Relaxed structures: Pm-3m Ca3BiN(100) on P63/mmc BaNiO3(11-20)

2 cells of Ca3BiN(100) on 1 of BaNiO3(11-20), with [001] along [0001]; the film is strained by −0.3% and −2.3% in the plane and +0.8% along its normal. The learned potential PET-MAD placed the film on the substrate, for up to three pairs of terminations. DFT then relaxed up to 6 Å on each side of the interface, with the rest of the substrate held and the rest of the film rigid, and the same atoms of each slab alone.

The interface (16 Ba, 10 Bi, 30 Ca, 10 N, 16 Ni and 48 O atoms), relaxed in r2SCAN+rVV10:
130
Lattice="4.7635 0 0 0 9.7264 0 0 0 61.44" pbc="T T F"
O 3.559 0.714 6.636
O 1.175 9.013 6.636
Ni 2.368 0.001 7.811
Ni 4.75 0.001 7.811
O 3.559 8.264 7.85
O 1.179 1.463 7.851
Ba 3.561 2.979 7.88
Ba 1.193 6.75 7.876
O 3.561 0.742 9.109
O 1.179 8.983 9.111
O 1.192 4.148 9.21
O 3.573 5.578 9.212
O 3.572 3.42 10.504
Ni 0.001 4.863 10.485
Ni 2.382 4.864 10.486
O 1.192 6.306 10.507
Ba 1.184 1.584 10.626
Ba 3.575 8.141 10.626
O 1.192 4.156 11.738
O 3.574 5.57 11.738
O 3.573 0.721 12.166
O 1.191 9.005 12.166
Ni 0 0 13.414
Ni 2.382 0 13.414
O 1.191 1.442 13.414
Ba 3.573 3.242 13.414
Ba 1.191 6.484 13.414
O 3.573 8.284 13.414
O 3.573 0.721 14.663
O 1.191 9.005 14.663
O 1.191 4.142 14.973
O 3.573 5.584 14.973
Ba 1.191 1.621 16.222
O 3.573 3.421 16.222
Ni 0 4.863 16.222
Ni 2.382 4.863 16.222
O 1.191 6.305 16.222
Ba 3.573 8.105 16.222
O 1.191 4.142 17.471
O 3.573 5.584 17.471
O 3.573 0.721 17.781
O 1.191 9.005 17.781
Ni 0 0 19.03
Ni 2.382 0 19.03
O 1.191 1.442 19.03
Ba 3.573 3.242 19.03
Ba 1.191 6.484 19.03
O 3.573 8.284 19.03
O 3.573 0.721 20.279
O 1.191 9.005 20.279
O 1.191 4.142 20.589
O 3.573 5.584 20.589
Ba 1.191 1.621 21.838
O 3.573 3.421 21.838
Ni 0 4.863 21.838
Ni 2.382 4.863 21.838
O 1.191 6.305 21.838
Ba 3.573 8.105 21.838
O 1.191 4.142 23.086
O 3.573 5.584 23.086
O 3.584 0.738 23.45
O 1.202 9.016 23.452
Ba 3.58 3.326 24.644
Ni 0.011 0.012 24.69
Ni 2.393 0.013 24.69
O 1.202 1.461 24.666
Ba 1.206 6.429 24.66
O 3.583 8.307 24.66
O 3.584 0.731 25.988
O 3.605 5.731 26.016
O 1.202 9.004 25.988
O 1.222 4.131 26.295
Ba 1.202 1.754 27.237
Ba 3.584 7.886 27.227
O 3.598 3.398 27.528
Ni 0.008 4.867 27.486
Ni 2.429 4.868 27.493
O 1.219 6.328 27.665
O 3.609 5.561 28.853
O 1.208 3.481 29.252
Ca 1.163 6.073 29.919
Ca 3.58 3.531 29.966
N 1.2 3.896 30.567
Bi 3.576 6.596 32.556
Ca 1.199 3.989 32.749
Bi 3.58 1.621 32.751
Ca 1.197 9.051 32.764
Ca 3.579 4.108 35.125
Ca 1.197 6.533 35.081
N 1.197 8.964 35.122
Ca 3.579 8.957 35.129
Ca 1.197 1.672 35.17
N 1.198 4.114 35.173
Bi 3.579 1.676 37.587
Ca 1.198 4.107 37.587
Bi 3.579 6.539 37.587
Ca 1.198 8.97 37.587
Ca 1.198 1.676 40.046
N 1.198 4.107 40.046
Ca 3.579 4.107 40.046
Ca 1.198 6.539 40.046
N 1.198 8.97 40.046
Ca 3.579 8.97 40.046
Bi 3.579 1.676 42.504
Ca 1.198 4.107 42.504
Bi 3.579 6.539 42.504
Ca 1.198 8.97 42.504
Ca 1.198 1.676 44.963
N 1.198 4.107 44.963
Ca 3.579 4.107 44.963
Ca 1.198 6.539 44.963
N 1.198 8.97 44.963
Ca 3.579 8.97 44.963
Bi 3.579 1.676 47.422
Ca 1.198 4.107 47.422
Bi 3.579 6.539 47.422
Ca 1.198 8.97 47.422
Ca 3.58 4.102 49.85
Ca 1.198 6.555 49.798
N 1.198 8.982 49.832
Ca 1.199 1.651 49.935
N 1.198 4.092 49.889
Ca 3.58 8.966 49.896
Ca 1.196 4.263 52.212
Bi 3.577 6.475 52.175
Ca 1.197 8.715 52.359
Bi 3.578 1.738 52.458
Ca 1.2 1.367 54.67
N 1.195 8.991 54.686
Ca 3.577 8.393 54.766

The strained slab of Pm-3m Ca3BiN(100) alone (10 Bi, 30 Ca and 10 N atoms), relaxed in r2SCAN+rVV10:
50
Lattice="4.7635 0 0 0 9.7264 0 0 0 38.4" pbc="T T F"
Ca 3.579 3.567 6.946
N 1.196 4.161 7.024
Ca 1.197 6.267 7.085
Bi 3.579 6.61 9.256
Ca 1.197 3.86 9.353
Bi 3.579 1.617 9.52
Ca 1.197 9.132 9.506
N 1.197 4.123 11.849
Ca 3.579 4.105 11.811
Ca 1.197 6.519 11.768
N 1.197 8.963 11.819
Ca 1.197 1.698 11.906
Ca 3.579 8.978 11.864
Bi 3.579 1.685 14.287
Ca 1.198 4.116 14.287
Bi 3.579 6.548 14.287
Ca 1.198 8.979 14.287
Ca 1.198 1.685 16.745
N 1.198 4.116 16.745
Ca 3.579 4.116 16.745
Ca 1.198 6.548 16.745
N 1.198 8.979 16.745
Ca 3.579 8.979 16.745
Bi 3.579 1.685 19.204
Ca 1.198 4.116 19.204
Bi 3.579 6.548 19.204
Ca 1.198 8.979 19.204
Ca 1.198 1.685 21.663
N 1.198 4.116 21.663
Ca 3.579 4.116 21.663
Ca 1.198 6.548 21.663
N 1.198 8.979 21.663
Ca 3.579 8.979 21.663
Bi 3.579 1.685 24.121
Ca 1.198 4.116 24.121
Bi 3.579 6.548 24.121
Ca 1.198 8.979 24.121
Ca 3.58 4.111 26.55
Ca 1.198 6.564 26.498
N 1.198 8.991 26.532
Ca 1.199 1.66 26.635
N 1.198 4.101 26.589
Ca 3.58 8.975 26.596
Ca 1.196 4.272 28.911
Bi 3.577 6.484 28.874
Ca 1.197 8.724 29.059
Bi 3.578 1.747 29.157
Ca 1.2 1.376 31.369
N 1.195 9 31.385
Ca 3.577 8.402 31.465

The interface (16 Ba, 10 Bi, 30 Ca, 10 N, 16 Ni and 48 O atoms), relaxed in r2SCAN+rVV10:
130
Lattice="4.7635 0 0 0 9.7264 0 0 0 60.48" pbc="T T F"
O 3.559 0.714 6.566
O 1.175 9.013 6.566
Ni 2.368 0.001 7.741
Ni 4.75 0.001 7.742
O 1.179 1.463 7.781
Ba 3.561 2.979 7.811
Ba 1.193 6.75 7.806
O 3.559 8.264 7.78
O 3.561 0.742 9.039
O 1.179 8.983 9.041
O 1.192 4.148 9.14
O 3.573 5.578 9.142
O 3.572 3.42 10.435
Ni 0.001 4.863 10.415
Ni 2.382 4.864 10.416
O 1.192 6.306 10.437
Ba 1.184 1.584 10.556
Ba 3.575 8.141 10.556
O 1.192 4.156 11.668
O 3.574 5.57 11.669
O 3.573 0.721 12.096
O 1.191 9.005 12.096
Ni 0 0 13.345
Ni 2.382 0 13.345
O 1.191 1.442 13.345
Ba 3.573 3.242 13.345
Ba 1.191 6.484 13.345
O 3.573 8.284 13.345
O 3.573 0.721 14.593
O 1.191 9.005 14.593
O 1.191 4.142 14.904
O 3.573 5.584 14.904
Ba 1.191 1.621 16.152
O 3.573 3.421 16.152
Ni 0 4.863 16.152
Ni 2.382 4.863 16.152
O 1.191 6.305 16.152
Ba 3.573 8.105 16.152
O 1.191 4.142 17.401
O 3.573 5.584 17.401
O 3.573 0.721 17.711
O 1.191 9.005 17.711
Ni 0 0 18.96
Ni 2.382 0 18.96
O 1.191 1.442 18.96
Ba 3.573 3.242 18.96
Ba 1.191 6.484 18.96
O 3.573 8.284 18.96
O 3.573 0.721 20.209
O 1.191 9.005 20.209
O 1.191 4.142 20.519
O 3.573 5.584 20.519
Ba 1.191 1.621 21.768
O 3.573 3.421 21.768
Ni 0 4.863 21.768
Ni 2.382 4.863 21.768
O 1.191 6.305 21.768
Ba 3.573 8.105 21.768
O 1.191 4.142 23.017
O 3.573 5.584 23.017
O 3.608 0.771 23.345
O 1.227 9.046 23.328
O 3.608 8.285 24.445
Ba 1.22 6.419 24.504
Ni 0.038 0.021 24.573
Ni 2.414 0.021 24.575
Ba 3.579 3.204 24.627
O 1.224 1.465 24.656
O 3.609 0.7 25.847
O 1.228 8.981 25.834
O 3.825 5.371 26.223
O 1.456 3.991 26.411
Ba 3.649 7.895 26.937
O 1.439 6.316 27.308
Ba 1.216 1.645 27.544
Ni 0.241 4.846 27.57
Ni 2.64 4.851 27.588
O 3.821 3.433 27.751
O 3.845 5.802 28.757
O 1.428 4.39 28.959
Ca 1.146 6.831 29.491
Bi 3.548 9.365 29.819
Ca 1.19 4.214 31.353
N 1.189 6.623 31.82
Ca 3.562 1.882 31.926
Ca 3.565 6.837 31.907
Ca 1.178 9.318 31.898
N 1.179 1.985 32.034
Ca 1.184 2.002 34.329
Bi 3.567 4.339 34.262
Ca 1.186 6.66 34.265
Bi 3.566 9.181 34.371
N 1.185 1.893 36.753
Ca 3.567 1.893 36.753
Ca 1.185 4.325 36.753
N 1.185 6.756 36.753
Ca 3.567 6.756 36.753
Ca 1.185 9.188 36.753
Ca 1.185 1.893 39.212
Bi 3.567 4.325 39.212
Ca 1.185 6.756 39.212
Bi 3.567 9.188 39.212
N 1.185 1.893 41.67
Ca 3.567 1.893 41.67
Ca 1.185 4.325 41.67
N 1.185 6.756 41.67
Ca 3.567 6.756 41.67
Ca 1.185 9.188 41.67
Ca 1.185 1.893 44.129
Bi 3.567 4.325 44.129
Ca 1.185 6.756 44.129
Bi 3.567 9.188 44.129
N 1.185 1.893 46.588
Ca 3.567 1.893 46.588
Ca 1.185 4.325 46.588
N 1.185 6.756 46.588
Ca 3.567 6.756 46.588
Ca 1.185 9.188 46.588
Ca 1.184 1.944 49.027
Bi 3.564 4.322 49.006
Bi 3.564 9.205 49.011
Ca 1.183 6.684 49.059
Ca 1.186 9.13 51.225
Ca 3.565 2.026 51.417
N 1.181 6.826 51.387
N 1.183 1.715 51.585
Ca 1.184 4.478 51.69
Ca 3.566 6.661 51.834
Ca 1.18 2.085 53.871
Bi 3.561 4.083 53.913

The strained slab of Pm-3m Ca3BiN(100) alone (10 Bi, 30 Ca and 10 N atoms), relaxed in r2SCAN+rVV10:
50
Lattice="4.7635 0 0 0 9.7264 0 0 0 38.4" pbc="T T F"
Ca 1.2 6.985 6.963
Bi 3.582 8.982 6.951
Ca 3.582 1.78 9.094
N 1.201 6.581 9.234
Ca 1.2 9.343 9.173
Ca 3.583 6.89 9.446
N 1.201 1.967 9.495
Ca 1.201 4.268 9.634
Ca 1.202 1.818 11.823
Bi 3.583 4.338 11.835
Bi 3.583 9.177 11.833
Ca 1.201 6.803 11.862
N 1.202 1.889 14.28
Ca 3.584 1.889 14.28
Ca 1.202 4.32 14.28
N 1.202 6.752 14.28
Ca 3.584 6.752 14.28
Ca 1.202 9.183 14.28
Ca 1.202 1.889 16.739
Bi 3.584 4.32 16.739
Ca 1.202 6.752 16.739
Bi 3.584 9.183 16.739
N 1.202 1.889 19.198
Ca 3.584 1.889 19.198
Ca 1.202 4.32 19.198
N 1.202 6.752 19.198
Ca 3.584 6.752 19.198
Ca 1.202 9.183 19.198
Ca 1.202 1.889 21.656
Bi 3.584 4.32 21.656
Ca 1.202 6.752 21.656
Bi 3.584 9.183 21.656
N 1.202 1.889 24.115
Ca 3.584 1.889 24.115
Ca 1.202 4.32 24.115
N 1.202 6.752 24.115
Ca 3.584 6.752 24.115
Ca 1.202 9.183 24.115
Bi 3.581 4.318 26.534
Bi 3.581 9.2 26.539
Ca 1.201 1.94 26.554
Ca 1.2 6.679 26.587
Ca 1.202 9.126 28.753
Ca 3.582 2.021 28.944
N 1.198 6.822 28.915
N 1.2 1.71 29.112
Ca 1.201 4.473 29.218
Ca 3.582 6.656 29.361
Ca 1.196 2.081 31.398
Bi 3.577 4.079 31.44
